Relaxed structures from a DFT study of these cases:
- bulk tetragonal (P4mm) BaTiO3; stress-free
- bulk bcc V; stress-free
- a shorted capacitor of tetragonal (P4mm) BaTiO3 (001) between V(001) electrodes; 17 cation planes thick, ending in BaO, bcc V strained to fit the film, abrupt single-domain model

They can include metastable forms, forms that only their symmetry keeps from distorting, and reference structures, such as a clean host or a free molecule. Many lattices were held, and may come from another functional. Learned potentials proposed many of the starting structures, and made any amorphous part.

A periodic stack of film and electrode (9 Ba, 25 O, 8 Ti and 12 V atoms), relaxed in r2SCAN+rVV10 with its third lattice vector free:
54
Lattice="3.9652 0 0 0 3.9652 0 1.9826 0 45.5295" pbc="T T T"
O 1.983 0 1.802
O 3.965 1.983 1.802
Ti 1.983 1.983 2.02
O 1.983 1.983 3.82
Ba 3.965 0 3.999
O 1.983 0 5.925
O 3.965 1.983 5.925
Ti 1.983 1.983 6.099
O 1.983 1.983 7.927
Ba 3.965 0 8.054
O 1.983 0 10.004
O 3.965 1.983 10.004
Ti 1.983 1.983 10.136
O 1.983 1.983 11.999
Ba 3.965 0 12.086
O 1.983 0 14.053
Ti 1.983 1.983 14.128
O 3.965 1.983 14.054
Ba 3.965 0 16.088
O 1.983 1.983 16.06
O 1.983 0 18.085
Ti 1.983 1.983 18.073
O 3.965 1.983 18.085
Ba 3.965 0 20.075
O 1.983 1.983 20.121
Ti 1.983 1.983 22.025
O 1.983 0 22.128
O 3.965 1.983 22.127
Ba 3.965 0 24.086
O 1.983 1.983 24.199
Ti 1.983 1.983 26.038
O 1.983 0 26.208
O 3.965 1.983 26.207
Ba 3.965 0 28.133
O 1.983 1.983 28.316
Ti 1.983 1.983 30.114
O 1.983 0 30.339
O 3.965 1.983 30.339
Ba 3.965 0 32.186
O 1.983 1.983 32.711
V 1.983 1.983 34.516
V 3.965 0 35.071
V 1.983 0 36.449
V 3.965 1.983 36.435
V 3.965 0 37.997
V 1.983 1.983 38.068
V 3.965 1.983 39.617
V 1.983 0 39.689
V 3.965 0 41.238
V 1.983 1.983 41.251
V 1.983 0 42.615
V 3.965 1.983 43.173
O 3.965 1.983 44.982
Ba 1.983 0 45.488
